Relaxed structures from a DFT study of BrF3 adsorbed on bare Cu(111)

They can include metastable forms and reference structures, such as a clean host or a free molecule. Learned potentials proposed many of the starting structures, and made any amorphous part.

A slab (BrCu64F3), relaxed in r2SCAN+rVV10 with the first 32 atoms held:
68
Lattice="10.07 0 0 -5.035 8.7209 0 0 0 27" pbc="T T F"
Cu 0 1.454 5
Cu 2.518 1.454 5
Cu 5.035 1.454 5
Cu 7.553 1.454 5
Cu -1.259 3.634 5
Cu 1.259 3.634 5
Cu 3.776 3.634 5
Cu 6.294 3.634 5
Cu -2.518 5.814 5
Cu 0 5.814 5
Cu 2.518 5.814 5
Cu 5.035 5.814 5
Cu -3.776 7.994 5
Cu -1.259 7.994 5
Cu 1.259 7.994 5
Cu 3.776 7.994 5
Cu 1.259 0.727 7.056
Cu 3.776 0.727 7.056
Cu 6.294 0.727 7.056
Cu 8.811 0.727 7.056
Cu 0 2.907 7.056
Cu 2.518 2.907 7.056
Cu 5.035 2.907 7.056
Cu 7.553 2.907 7.056
Cu -1.259 5.087 7.056
Cu 1.259 5.087 7.056
Cu 3.776 5.087 7.056
Cu 6.294 5.087 7.056
Cu -2.518 7.267 7.056
Cu 0 7.267 7.056
Cu 2.518 7.267 7.056
Cu 5.035 7.267 7.056
Cu 0.004 0 9.093
Cu 2.511 0.009 9.137
Cu 5.007 0.006 9.125
Cu 7.521 0.007 9.086
Cu 1.247 2.2 9.108
Cu 3.769 2.181 9.122
Cu 6.268 2.18 9.086
Cu 8.786 2.207 9.09
Cu -2.523 4.386 9.11
Cu -0.005 4.366 9.119
Cu 2.49 4.355 9.114
Cu 5.003 4.363 9.101
Cu -3.78 6.55 9.089
Cu -1.27 6.559 9.129
Cu 1.229 6.559 9.111
Cu 3.764 6.551 9.071
Cu -0.059 1.437 11.076
Cu 2.471 1.429 11.128
Cu 5.052 1.496 11.139
Cu 7.546 1.468 11.095
Cu 6.276 3.644 11.088
Cu -2.566 5.77 11.134
Cu 0.023 5.849 11.13
Cu 5 5.824 11.083
Cu 2.54 5.855 11.078
Cu 3.756 8.003 11.1
Cu -1.318 3.6 11.166
Cu 1.223 3.651 11.173
Cu 3.813 3.687 11.165
Cu -3.865 8.022 11.155
Cu -1.238 8.019 11.202
Cu 1.294 7.998 11.163
F 2.597 2.849 12.553
F -0.159 4.482 12.589
F -2.647 7.186 12.552
Br 5.229 0.153 13.174

A slab (BrCu64F3), relaxed in r2SCAN+rVV10 with the first 32 atoms held:
68
Lattice="10.07 0 0 -5.035 8.7209 0 0 0 27" pbc="T T F"
Cu 0 1.454 5
Cu 2.518 1.454 5
Cu 5.035 1.454 5
Cu 7.553 1.454 5
Cu -1.259 3.634 5
Cu 1.259 3.634 5
Cu 3.776 3.634 5
Cu 6.294 3.634 5
Cu -2.518 5.814 5
Cu 0 5.814 5
Cu 2.518 5.814 5
Cu 5.035 5.814 5
Cu -3.776 7.994 5
Cu -1.259 7.994 5
Cu 1.259 7.994 5
Cu 3.776 7.994 5
Cu 1.259 0.727 7.056
Cu 3.776 0.727 7.056
Cu 6.294 0.727 7.056
Cu 8.811 0.727 7.056
Cu 0 2.907 7.056
Cu 2.518 2.907 7.056
Cu 5.035 2.907 7.056
Cu 7.553 2.907 7.056
Cu -1.259 5.087 7.056
Cu 1.259 5.087 7.056
Cu 3.776 5.087 7.056
Cu 6.294 5.087 7.056
Cu -2.518 7.267 7.056
Cu 0 7.267 7.056
Cu 2.518 7.267 7.056
Cu 5.035 7.267 7.056
Cu 0.006 0.002 9.097
Cu 2.512 0.009 9.149
Cu 5.003 0.006 9.134
Cu 7.513 0.021 9.115
Cu 1.247 2.192 9.085
Cu 3.765 2.187 9.111
Cu 6.279 2.191 9.088
Cu 8.777 2.188 9.08
Cu -0.008 4.381 9.121
Cu 2.499 4.358 9.1
Cu 5.013 4.354 9.123
Cu 7.517 4.384 9.12
Cu -3.781 6.555 9.092
Cu -1.276 6.556 9.112
Cu 1.233 6.557 9.09
Cu 3.764 6.555 9.067
Cu 2.475 1.446 11.128
Cu -0.049 1.463 11.078
Cu 5.015 1.47 11.11
Cu -1.275 3.637 11.093
Cu 1.195 3.653 11.146
Cu -2.552 5.77 11.145
Cu -0.013 5.768 11.143
Cu 2.529 5.843 11.06
Cu 4.992 5.837 11.08
Cu 1.31 8.02 11.146
Cu 3.762 8.005 11.098
Cu 7.567 1.47 11.161
Cu 3.777 3.698 11.154
Cu 6.274 3.663 11.162
Cu -3.874 8.035 11.16
Cu -1.271 8.045 11.203
F -2.663 7.215 12.547
F 2.517 2.89 12.556
F 0.176 7.189 12.558
Br 6.205 2.144 13.151

A slab (BrCu64F3), relaxed in rev-vdW-DF2 with the first 32 atoms held:
68
Lattice="10.204 0 0 -5.102 8.8369 0 0 0 27.3591" pbc="T T F"
Cu 0 1.473 5.066
Cu 2.551 1.473 5.066
Cu 5.102 1.473 5.066
Cu 7.653 1.473 5.066
Cu -1.276 3.682 5.066
Cu 1.276 3.682 5.066
Cu 3.826 3.682 5.066
Cu 6.378 3.682 5.066
Cu -2.551 5.891 5.066
Cu 0 5.891 5.066
Cu 2.551 5.891 5.066
Cu 5.102 5.891 5.066
Cu -3.826 8.1 5.066
Cu -1.276 8.1 5.066
Cu 1.276 8.1 5.066
Cu 3.826 8.1 5.066
Cu 1.276 0.737 7.15
Cu 3.826 0.737 7.15
Cu 6.378 0.737 7.15
Cu 8.928 0.737 7.15
Cu 0 2.946 7.15
Cu 2.551 2.946 7.15
Cu 5.102 2.946 7.15
Cu 7.653 2.946 7.15
Cu -1.276 5.155 7.15
Cu 1.276 5.155 7.15
Cu 3.826 5.155 7.15
Cu 6.378 5.155 7.15
Cu -2.551 7.364 7.15
Cu 0 7.364 7.15
Cu 2.552 7.364 7.15
Cu 5.102 7.364 7.15
Cu 0.01 0 9.215
Cu 7.616 0.019 9.233
Cu 1.267 2.219 9.203
Cu 3.82 2.215 9.231
Cu 6.367 2.218 9.207
Cu 8.896 2.214 9.198
Cu -0.005 4.438 9.238
Cu 2.536 4.413 9.218
Cu 5.084 4.409 9.24
Cu 7.621 4.44 9.238
Cu -3.826 6.641 9.211
Cu -1.289 6.642 9.232
Cu 1.252 6.642 9.208
Cu 3.818 6.641 9.184
Cu 2.549 0.007 9.268
Cu 5.073 0.004 9.253
Cu -0.045 1.481 11.225
Cu -1.287 3.681 11.238
Cu 2.569 5.917 11.203
Cu 5.064 5.912 11.225
Cu 3.816 8.108 11.245
Cu 2.513 1.46 11.27
Cu 5.085 1.485 11.255
Cu 7.675 1.486 11.306
Cu 1.215 3.7 11.288
Cu 3.835 3.745 11.296
Cu 6.362 3.711 11.307
Cu -2.58 5.841 11.289
Cu -0.008 5.84 11.287
Cu -3.924 8.142 11.305
Cu -1.282 8.15 11.344
Cu 1.333 8.125 11.288
F 2.556 2.926 12.721
F -2.698 7.308 12.711
F 0.2 7.273 12.726
Br 6.296 2.173 13.308

A slab (BrCu64F3), relaxed in vdW-DF2 with the first 32 atoms held:
68
Lattice="10.6168 0 0 -5.3084 9.1944 0 0 0 28.4661" pbc="T T F"
Cu 0 1.533 5.271
Cu 2.655 1.533 5.271
Cu 5.308 1.533 5.271
Cu 7.963 1.533 5.271
Cu -1.327 3.831 5.271
Cu 1.327 3.831 5.271
Cu 3.981 3.831 5.271
Cu 6.636 3.831 5.271
Cu -2.655 6.13 5.271
Cu 0 6.13 5.271
Cu 2.655 6.13 5.271
Cu 5.308 6.13 5.271
Cu -3.981 8.428 5.271
Cu -1.327 8.428 5.271
Cu 1.327 8.428 5.271
Cu 3.981 8.428 5.271
Cu 1.327 0.766 7.439
Cu 3.981 0.766 7.439
Cu 6.636 0.766 7.439
Cu 9.289 0.766 7.439
Cu 0 3.065 7.439
Cu 2.655 3.065 7.439
Cu 5.308 3.065 7.439
Cu 7.963 3.065 7.439
Cu -1.327 5.363 7.439
Cu 1.327 5.363 7.439
Cu 3.981 5.363 7.439
Cu 6.636 5.363 7.439
Cu -2.655 7.662 7.439
Cu 0 7.662 7.439
Cu 2.655 7.662 7.439
Cu 5.308 7.662 7.439
Cu 3.991 6.903 9.539
Cu 7.931 0.012 9.602
Cu 1.335 2.298 9.569
Cu 3.992 2.298 9.613
Cu 6.638 2.299 9.579
Cu 9.264 2.29 9.556
Cu 0.013 4.612 9.604
Cu 2.652 4.574 9.589
Cu 5.306 4.573 9.612
Cu 7.942 4.612 9.608
Cu -3.956 6.903 9.585
Cu -1.326 6.906 9.617
Cu 1.309 6.904 9.58
Cu -5.272 9.18 9.579
Cu -0.018 9.191 9.64
Cu -2.635 9.186 9.652
Cu 2.704 6.149 11.633
Cu -0.042 1.528 11.67
Cu 2.617 1.482 11.715
Cu 5.311 1.542 11.709
Cu -1.321 3.8 11.679
Cu 1.25 3.84 11.746
Cu 0.004 6.013 11.746
Cu 5.287 6.148 11.667
Cu 3.989 8.423 11.696
Cu 1.457 8.458 11.745
Cu 8.022 1.531 11.767
Cu 4.04 3.927 11.754
Cu 6.639 3.853 11.769
Cu -2.665 6.007 11.753
Cu -4.115 8.486 11.784
Cu -1.308 8.532 11.825
F 2.687 3.046 13.129
F -2.775 7.58 13.111
F 0.206 7.554 13.121
Br 6.548 2.24 13.864

The free adsorbate (BrF3), relaxed in rev-vdW-DF2:
4
BrF3
Br 0.471 0.047 -0.053
F -1.276 -0.127 0.144
F 0.646 -0.344 1.746
F 0.16 0.425 -1.837

The free adsorbate (BrF3), relaxed in vdW-DF2:
4
BrF3
Br 0.461 0.046 -0.052
F -1.329 -0.133 0.152
F 0.682 -0.35 1.785
F 0.185 0.438 -1.884
